Relaxed structures: Im-3m Na(110) on Fd-3m LaRh2(111)

8 cells of Na(110) on 4 of LaRh2(111), with [3-31] along [1-21]; the film is strained by +3.7% and −1.8% in the plane and −0.5% along its normal. The learned potential PET-MAD placed the film on the substrate, for up to three pairs of terminations. DFT then relaxed up to 6 Å on each side of the interface, with the rest of the substrate held and the rest of the film rigid, and the same atoms of each slab alone.

The interface (La24Na32Rh48), relaxed in r2SCAN+rVV10:
104
Lattice="0 9.3423 0 -10.7876 0 0 0 0 38.4" pbc="T T F"
La -10.779 3.122 7.637
La -5.385 3.122 7.637
La -8.082 7.793 7.637
La -2.688 7.793 7.637
Rh -9.451 0.762 9.082
Rh -6.714 0.768 9.089
Rh -4.057 0.762 9.082
Rh -1.32 0.768 9.089
Rh -8.085 3.136 9.088
Rh -2.691 3.136 9.088
Rh -9.411 5.439 9.089
Rh -6.754 5.433 9.082
Rh -4.017 5.439 9.089
Rh -1.36 5.433 9.082
Rh -10.782 7.807 9.088
Rh -5.388 7.807 9.088
La -5.394 3.112 10.834
La -0.001 3.112 10.834
La -8.091 7.784 10.834
La -2.698 7.784 10.834
Rh -8.089 1.554 11.21
Rh -2.696 1.554 11.21
Rh -10.786 6.225 11.21
Rh -5.392 6.225 11.21
La -8.093 4.67 11.832
La -2.699 4.67 11.832
La -5.396 9.341 11.832
La -0.003 9.341 11.832
Rh -8.091 0 13.47
Rh -2.697 0 13.47
Rh -9.439 2.336 13.47
Rh -6.742 2.336 13.47
Rh -4.045 2.336 13.47
Rh -1.348 2.336 13.47
Rh -5.394 4.671 13.47
Rh 0 4.671 13.47
Rh -9.439 7.007 13.47
Rh -6.742 7.007 13.47
Rh -4.045 7.007 13.47
Rh -1.348 7.007 13.47
La -10.783 0.006 15.114
La -5.392 0.012 15.11
La -8.095 4.671 15.11
La -2.689 4.671 15.119
Rh -5.386 3.126 15.684
Rh -0.007 3.121 15.692
Rh -8.089 7.791 15.67
Rh -2.688 7.786 15.68
La -8.089 1.564 16.209
La -2.692 1.558 16.196
La -5.386 6.22 16.155
La -0.001 6.221 16.197
Rh -8.094 6.222 17.828
Rh -9.428 8.562 17.846
Rh -6.742 8.568 17.837
Rh -4.034 8.569 17.837
Rh -10.783 1.551 17.866
Rh -5.386 1.558 17.858
Rh -9.432 3.885 17.862
Rh -6.749 3.878 17.859
Rh -4.037 3.895 17.868
Rh -1.351 3.895 17.887
Rh -2.687 6.226 17.864
Rh -1.341 8.562 17.857
La -5.433 6.28 19.401
La -8.07 1.474 19.532
La -2.689 1.548 19.491
La -10.75 6.278 19.499
Rh -8.088 4.698 19.975
Rh -2.742 4.699 20.022
Rh -10.749 9.286 19.994
Rh -5.386 9.296 19.976
Na -5.383 3.144 20.629
Na -10.733 3.179 20.573
Na -2.648 7.812 20.773
Na -8.042 7.728 20.988
Na -4.66 6.052 22.736
Na -5.493 0.273 22.798
Na -10.768 0.604 22.75
Na -2.446 3.558 22.783
Na -7.995 4.047 22.765
Na -10.622 6.631 23.379
Na -2.732 0.412 24.918
Na -8.201 0.697 25.061
Na -5.387 3.229 25.108
Na -10.484 3.47 25.131
Na -7.049 6.635 25.117
Na -2.681 5.947 25.377
Na -6.255 0.125 27.965
Na -10.301 1.293 27.965
Na -3.558 2.461 27.965
Na -7.604 3.629 27.965
Na -0.861 4.796 27.965
Na -4.907 5.964 27.965
Na -8.952 7.132 27.965
Na -2.21 8.3 27.965
Na -8.278 0.713 30.907
Na -1.536 1.881 30.907
Na -5.581 3.049 30.907
Na -9.626 4.217 30.907
Na -2.884 5.385 30.907
Na -6.929 6.552 30.907
Na -0.187 7.72 30.907
Na -4.232 8.888 30.907

The strained slab of Im-3m Na(110) alone (Na32), relaxed in r2SCAN+rVV10:
32
Lattice="0 9.3423 0 -10.7876 0 0 0 0 22.4" pbc="T T F"
Na -6.237 0.111 6.82
Na -10.289 1.249 6.819
Na -3.533 2.437 6.824
Na -7.589 3.591 6.811
Na -0.831 4.764 6.843
Na -4.915 5.937 6.839
Na -8.92 7.103 6.822
Na -2.204 8.264 6.815
Na -8.249 0.689 9.715
Na -1.507 1.875 9.726
Na -5.561 3.029 9.711
Na -9.586 4.206 9.714
Na -2.862 5.371 9.717
Na -6.892 6.533 9.718
Na -0.163 7.696 9.715
Na -4.202 8.875 9.716
Na -6.191 0.157 12.647
Na -10.236 1.325 12.647
Na -3.494 2.493 12.647
Na -7.539 3.66 12.647
Na -0.797 4.828 12.647
Na -4.842 5.996 12.647
Na -8.887 7.164 12.647
Na -2.145 8.332 12.647
Na -8.213 0.745 15.589
Na -1.471 1.913 15.589
Na -5.516 3.081 15.589
Na -9.561 4.248 15.589
Na -2.819 5.416 15.589
Na -6.864 6.584 15.589
Na -0.122 7.752 15.589
Na -4.168 8.919 15.589
